Relaxed structures: In0.4375Ga0.5625As/In0.125Al0.875As0.625Sb0.375 on In0.82Al0.18As(001)

Each layer is strained to the substrate's lattice, and an alloy is one quasirandom cell.

Bulk In0.125Al0.875As0.625Sb0.375, strained in its (001) plane (14 Al, 10 As, 2 In and 6 Sb atoms), relaxed in r2SCAN+rVV10:
32
Lattice="8.4994 0 0 0 8.4994 0 0 0 11.5655" pbc="T T T"
Al 8.478 0.11 0.816
Al 8.48 4.136 0.822
Al 4.263 0.007 0.919
Al 4.262 4.24 0.927
As 2.088 0.028 2.186
As 6.405 0.029 2.188
As 2.086 4.214 2.233
As 6.408 4.213 2.232
Al 2.008 6.398 3.517
Al 6.48 6.394 3.473
Al 2.116 2.09 3.607
Al 6.383 2.093 3.569
As 4.281 2.026 4.902
As 8.47 2.031 4.91
Sb 4.272 6.452 4.932
As 8.464 6.475 4.918
Al 8.399 0.013 6.356
In 8.413 4.248 6.356
Al 4.364 0.119 6.465
In 4.35 4.131 6.471
Sb 2.096 0.048 7.879
As 6.419 0.043 7.893
Sb 2.093 4.216 8.046
As 6.424 4.222 8.063
Al 6.389 6.408 9.275
Al 6.487 2.102 9.384
Al 2.127 6.421 9.442
Al 1.994 2.088 9.562
Sb 4.28 2.115 10.914
As 8.448 2.112 10.935
Sb 4.297 6.383 10.925
Sb 8.464 6.385 10.93

A superlattice of the two layers (22 Al, 41 As, 14 Ga, 12 In and 7 Sb atoms), relaxed in r2SCAN:
96
Lattice="8.4994 0 0 0 8.4994 0 0 0 34.3561" pbc="T T T"
In 8.483 4.258 0.629
In 8.483 8.493 0.629
Ga 4.259 0.066 0.702
Ga 4.257 4.185 0.667
As 6.272 4.229 2.119
As 2.219 4.313 2.061
As 2.201 8.43 2.095
As 6.293 0.022 2.155
Ga 6.334 2.146 3.526
Ga 2.181 6.353 3.468
Ga 6.32 6.355 3.469
In 2.151 2.139 3.561
As 8.496 6.287 4.763
As 8.376 2.218 4.925
As 4.254 6.373 4.895
As 4.362 2.122 5.022
Ga 4.282 4.286 6.298
Ga 8.455 4.3 6.28
Ga 4.29 8.459 6.308
In 8.46 8.454 6.307
As 2.131 4.255 7.587
As 2.236 0 7.673
As 6.354 4.359 7.706
As 6.261 8.39 7.794
In 2.194 2.15 9.196
In 6.318 2.146 9.205
In 2.184 6.353 9.192
Ga 6.314 6.352 9.198
As 8.391 6.373 10.533
As 0.007 2.12 10.653
As 4.36 6.351 10.745
As 4.256 2.138 10.866
In 8.458 4.287 12.13
In 8.458 8.455 12.136
Ga 4.292 4.286 12.182
Ga 4.293 8.454 12.161
As 2.214 4.366 13.53
As 2.22 8.374 13.532
As 6.286 4.25 13.663
As 6.281 8.49 13.665
In 2.168 2.125 14.939
Ga 6.324 2.127 15.017
Ga 2.165 6.364 14.988
Ga 6.337 6.364 15.025
As 0.012 6.361 16.339
As 8.422 2.129 16.365
As 4.238 6.36 16.42
As 4.32 2.131 16.484
Al 8.492 0.003 17.67
Al 8.492 4.236 17.712
Al 4.254 8.481 17.747
Al 4.253 4.26 17.795
As 2.098 0.009 19.046
As 6.399 8.49 19.028
As 2.095 4.23 19.12
As 6.401 4.245 19.098
Al 6.388 2.086 20.411
Al 2.023 6.402 20.418
Al 6.463 6.397 20.379
Al 2.112 2.084 20.472
As 4.288 2.023 21.783
As 8.465 2.028 21.789
As 8.465 6.476 21.812
Sb 4.27 6.454 21.864
Al 8.4 0.016 23.258
In 8.424 4.245 23.264
Al 4.366 0.131 23.38
In 4.346 4.119 23.391
As 6.426 0.048 24.81
Sb 2.091 0.055 24.803
Sb 2.089 4.214 24.991
As 6.431 4.22 24.986
Al 6.395 6.413 26.209
Al 6.493 2.101 26.32
Al 2.121 6.434 26.389
Al 1.984 2.08 26.513
Sb 4.285 2.104 27.852
As 8.441 2.104 27.902
Sb 4.304 6.401 27.868
Sb 8.457 6.399 27.899
Al 8.471 0.118 29.392
Al 8.474 4.135 29.353
Al 4.271 4.238 29.416
Al 4.274 0.016 29.461
As 2.108 0.042 30.749
As 2.111 4.212 30.727
As 6.389 0.047 30.795
As 6.387 4.206 30.766
Al 2.039 6.374 32.035
Al 6.464 6.372 32.04
Al 2.149 2.128 32.16
Al 6.35 2.129 32.192
As 0.007 2.128 33.439
As 8.495 6.374 33.408
Sb 4.26 6.381 33.531
As 4.242 2.121 33.6
